Relaxed point defects in CaZn2As2 (P-3m1)

Each is one defect in a periodic cell, named by the atoms that it adds and removes. Nearby atoms may have rearranged, and its site needn't be the most stable one. Unless it was free, the lattice is the bulk crystal's, which may come from another functional.

One As vacancy (As19Ca10Zn20, charge +3), loosely relaxed in r2SCAN+rVV10:
49
Lattice="6.1941 3.5762 6.9527 -4.1294 7.1524 6.9527 -4.1294 -7.1524 6.9527" pbc="T T T"
Zn -2.051 -1.249 4.408
Zn -0.007 2.408 4.609
As -2.048 1.197 5.077
As 2.042 1.216 5.078
Ca -1.979 -3.535 6.871
Ca 2.103 3.592 6.949
Ca 0.024 -0.035 6.953
Ca -2.098 3.566 6.956
As -2.023 -1.221 8.736
As 2.077 -1.213 8.74
As 4.149 2.348 8.72
As -4.13 2.382 8.735
As 0.015 2.372 8.71
As -2.076 5.955 8.711
As 2.07 5.984 8.703
Zn -2.06 1.204 9.474
Zn 2.061 1.159 9.505
Zn -4.12 4.743 9.533
Zn -0.001 4.733 9.486
Zn 0.038 -2.379 9.565
Zn -4.114 -1.941 9.665
Zn 3.707 4.51 9.659
Zn -1.624 8.107 9.657
Zn 2.071 -1.164 11.32
Zn -4.161 2.376 11.306
Zn 0 2.382 11.295
Zn 2.017 5.993 11.344
Zn -6.257 -1.159 11.36
Zn -2.001 -1.168 11.358
Zn -2.07 5.922 11.353
As -4.137 -2.389 12.05
As -6.227 1.203 12.128
As -2.089 1.21 12.051
As 2.064 1.188 12.118
As -4.117 4.758 12.088
As -0.001 4.76 12.059
As 2.036 8.332 12.096
As 0.034 -2.347 12.159
Ca -0.089 0.082 13.808
Ca 2.062 10.631 13.835
Ca -4.141 0.03 13.866
Ca -2.037 3.583 13.867
Ca 2.065 3.577 13.89
Ca -0.011 7.107 13.893
As -4.088 2.415 15.688
As 0.006 2.378 15.685
Zn -2.037 1.181 16.493
Zn 0.004 4.776 16.467
Zn -4.105 2.463 18.319

One As vacancy (As19Ca10Zn20, charge -3), relaxed in r2SCAN+rVV10:
49
Lattice="6.1941 3.5762 6.9527 -4.1294 7.1524 6.9527 -4.1294 -7.1524 6.9527" pbc="T T T"
Zn -0.011 2.354 4.216
Zn -2.083 -1.07 4.424
As -2.104 1.229 5.306
As 2.081 1.225 5.297
Ca -2.041 -3.555 6.928
Ca -4.136 -6.982 6.991
Ca -4.117 -0.036 7.01
Ca 0.004 0.051 7.01
Ca -2.051 3.638 6.997
Ca 2.054 3.635 6.985
Zn -4.147 -4.568 8.649
As -2.074 -1.219 8.766
As 2.132 -1.147 8.776
As -4.099 2.43 8.791
As 0.001 2.447 8.812
As 4.165 2.526 8.808
As 2.014 6.014 8.814
As -2.095 6.109 8.81
Zn -2.194 -5.678 9.505
Zn 0.024 -2.319 9.453
Zn -2.029 1.146 9.482
Zn 2.116 1.261 9.516
Zn -4.121 4.839 9.519
Zn -0.045 4.863 9.538
Zn 4.233 5.025 9.52
Zn -2.211 -1.264 11.258
Zn -6.077 -1.247 11.262
Zn 2.059 -1.186 11.376
Zn -4.143 2.44 11.365
Zn -0.029 2.428 11.374
Zn 2.089 6.017 11.4
Zn -2.049 6.072 11.384
As -0.042 -2.365 12.065
As -6.185 1.183 12.074
As -2.103 1.191 12.094
As 2.056 1.217 12.069
As -4.122 4.83 12.12
As -0.002 4.811 12.147
As 2.08 8.424 12.134
As -4.148 -2.458 12.161
Ca -4.149 -0.003 13.916
Ca -0.047 0.004 13.863
Ca -2.031 3.585 13.956
Ca 0.041 7.22 13.952
As 0.101 2.337 15.705
As -4.078 2.427 15.722
Zn -2.002 1.279 16.439
Zn 0.026 4.712 16.429
Zn -4.152 2.391 18.302

One As vacancy (As19Ca10Zn20, charge -1), relaxed in r2SCAN+rVV10:
49
Lattice="6.1941 3.5762 6.9527 -4.1294 7.1524 6.9527 -4.1294 -7.1524 6.9527" pbc="T T T"
Ca 0.007 0.054 0.072
Zn -0.082 2.346 3.961
Zn -2.088 -1.14 4.421
As 1.968 1.246 5.06
As -2.074 1.214 5.198
Ca 0.019 0.017 6.931
Ca -1.967 -3.601 6.953
Ca -4.105 -0.018 6.961
Ca 2.059 3.548 6.966
Ca -2.058 3.557 6.978
As -2.037 -1.26 8.792
As 2.146 -1.21 8.757
As 0.014 2.347 8.821
As -4.123 2.359 8.769
As 4.137 2.433 8.803
As 2.018 5.937 8.765
As -2.094 5.99 8.764
Zn -2.33 -5.624 9.2
Zn 4.278 4.962 9.424
Zn -4.057 -2.59 9.53
Zn 0.086 -2.392 9.485
Zn -2.059 1.16 9.542
Zn -4.132 4.761 9.475
Zn -0.051 4.772 9.531
Zn 2.118 1.178 9.551
Zn 2.059 -1.189 11.342
Zn -2.07 6.036 11.304
Zn -6.184 -1.204 11.368
Zn -2.082 -1.215 11.38
Zn -4.144 2.397 11.36
Zn 0.004 2.38 11.396
Zn 2.067 5.946 11.356
As -4.143 -2.472 12.077
As 0.011 -2.39 12.127
As -6.212 1.186 12.123
As -2.086 1.174 12.134
As -4.127 4.778 12.097
As -0.019 4.779 12.123
As 2.045 8.36 12.122
As 2.061 1.157 12.175
Ca -0.05 -0.048 13.938
Ca -2.023 3.567 13.916
Ca -0.022 7.195 13.874
Ca -4.17 0.008 13.965
As 0.123 2.293 15.736
As -4.003 2.404 15.718
Zn -2.002 1.167 16.469
Zn 0.047 4.701 16.483
Zn -4.182 2.356 18.244

One Ca vacancy (As20Ca9Zn20, charge -2), relaxed in r2SCAN+rVV10:
49
Lattice="6.1941 3.5762 6.9527 -4.1294 7.1524 6.9527 -4.1294 -7.1524 6.9527" pbc="T T T"
Zn 2.048 1.163 2.513
Zn -2.095 -1.192 4.352
Zn -0.019 2.405 4.355
As -2.079 1.19 5.142
As 2.052 1.191 5.135
Ca 0 -0.007 6.936
Ca -2.078 3.606 6.938
Ca 2.102 3.562 6.942
Ca -2.084 -3.615 6.951
As -4.114 -4.784 8.74
As -2.063 -1.199 8.723
As 2.081 -1.204 8.749
As -4.105 2.391 8.725
As 4.153 2.379 8.735
As 2.076 5.936 8.728
As -2.058 5.957 8.738
As 0.022 2.368 8.752
Zn 4.176 4.737 9.445
Zn -4.123 -2.433 9.52
Zn 0.002 -2.387 9.545
Zn -2.056 1.175 9.505
Zn 2.121 1.173 9.514
Zn -4.115 4.792 9.455
Zn -0.02 4.765 9.503
Zn -2.043 -1.205 11.34
Zn -4.186 2.386 11.336
Zn -0.012 2.389 11.338
Zn -2.069 5.953 11.302
Zn 2.061 5.997 11.33
Zn -6.24 -1.171 11.403
Zn 2.044 -1.222 11.391
As -4.141 -2.37 12.121
As -0.006 -2.388 12.113
As -6.224 1.189 12.113
As -2.086 1.193 12.094
As 2.037 1.177 12.124
As -4.15 4.768 12.096
As -0.002 4.764 12.12
As 2.048 8.35 12.108
Ca -4.169 0.002 13.906
Ca 0.015 -0.038 13.912
Ca -2.063 3.572 13.91
Ca 2.062 3.571 13.901
Ca 0.015 7.181 13.896
As -4.121 2.376 15.712
As 0.013 2.376 15.709
Zn -2.051 1.162 16.492
Zn 0.026 4.762 16.498
Zn -4.114 2.407 18.339

One interstitial Ca atom (As20Ca11Zn20, charge +2), relaxed in r2SCAN+rVV10:
51
Lattice="6.1941 3.5762 6.9527 -4.1294 7.1524 6.9527 -4.1294 -7.1524 6.9527" pbc="T T T"
Ca 0.001 0 3.471
Zn -2.271 -1.308 4.479
Zn -0.007 2.612 4.503
As -2.084 1.187 5.107
As 2.079 1.199 5.107
Ca -2.063 3.572 6.949
Ca 2.06 3.579 6.947
Ca -2.063 -3.58 6.951
Ca -4.108 -0.066 6.972
Ca 0.007 -0.012 7.028
As 2.098 -1.193 8.738
As -4.109 2.275 8.697
As 0.014 2.377 8.739
As 1.967 6.005 8.713
As -4.114 -4.749 8.803
As -2.042 -1.217 8.757
As 4.121 2.376 8.788
As -2.039 5.955 8.791
Zn -4.119 4.536 9.405
Zn 3.939 4.871 9.399
Zn 0.034 -2.356 9.528
Zn -2.029 1.155 9.516
Zn 2.044 1.154 9.531
Zn 0.016 4.715 9.545
Zn -4.12 -2.346 9.557
Zn -6.227 -1.161 11.34
Zn -2.051 -1.164 11.343
Zn 2.047 -1.223 11.326
Zn -4.136 2.346 11.299
Zn -0.024 2.376 11.317
Zn 2.063 6.009 11.307
Zn -1.874 5.851 11.442
As -0.022 -2.385 12.114
As 1.966 1.117 12.138
As -6.21 1.209 12.099
As -2.072 1.208 12.091
As -4.137 4.747 12.052
As 0.103 4.727 12.137
As 2.057 8.345 12.119
As -4.142 -2.276 12.155
Ca -0.042 -0.001 13.923
Ca -4.146 0.064 13.88
Ca -2.014 3.577 13.884
Ca 0.012 7.149 13.904
As 0.013 2.372 15.715
As -4.02 2.454 15.668
Zn -5.976 1.299 16.371
Zn -2.03 1.2 16.495
Zn -0.001 4.74 16.465
Zn -4.097 2.422 18.273
Ca -2.066 3.584 20.778

One interstitial Zn atom (As20Ca10Zn21, charge +2), relaxed in r2SCAN+rVV10:
51
Lattice="6.1941 3.5762 6.9527 -4.1294 7.1524 6.9527 -4.1294 -7.1524 6.9527" pbc="T T T"
Zn 0.006 -0.004 3.455
Zn -2.186 -1.24 4.457
Zn -0.037 2.502 4.474
As -2.075 1.177 5.135
As 2.037 1.184 5.13
Ca -2.059 -3.579 6.949
Ca 2.056 3.594 6.943
Ca -4.117 -0.046 6.978
Ca 0.004 -0.007 7.005
Ca -2.065 3.573 6.951
As 2.093 -1.19 8.749
As -4.104 2.328 8.72
As 0.03 2.381 8.749
As 2.017 5.982 8.723
As -4.122 -4.813 8.787
As -2.046 -1.227 8.76
As 4.165 2.396 8.769
As -2.048 5.972 8.771
Zn -4.093 4.641 9.427
Zn -1.929 8.397 9.449
Zn -4.117 -2.388 9.549
Zn 0.03 -2.374 9.529
Zn -2.032 1.157 9.517
Zn 2.074 1.165 9.543
Zn 0.025 4.731 9.545
Zn 4.013 4.819 9.451
Zn -6.221 -1.167 11.337
Zn -2.069 -1.174 11.341
Zn 2.05 -1.202 11.334
Zn -4.144 2.381 11.303
Zn -0.017 2.384 11.328
Zn 2.056 5.999 11.309
Zn -1.94 5.913 11.41
As -0.02 -2.385 12.107
As -4.151 -2.335 12.133
As -6.205 1.213 12.097
As -2.085 1.213 12.089
As 2.013 1.16 12.133
As 0.058 4.749 12.127
As -4.127 4.809 12.061
As 2.04 8.344 12.104
Ca -4.135 0.041 13.876
Ca -0.035 -0.003 13.901
Ca -2.021 3.577 13.902
Ca 0.02 7.135 13.911
As -4.065 2.416 15.671
As 0.024 2.36 15.712
Zn -2.04 1.191 16.477
Zn 0.005 4.742 16.467
Zn -4.128 2.413 18.26
Ca -2.063 3.577 20.798
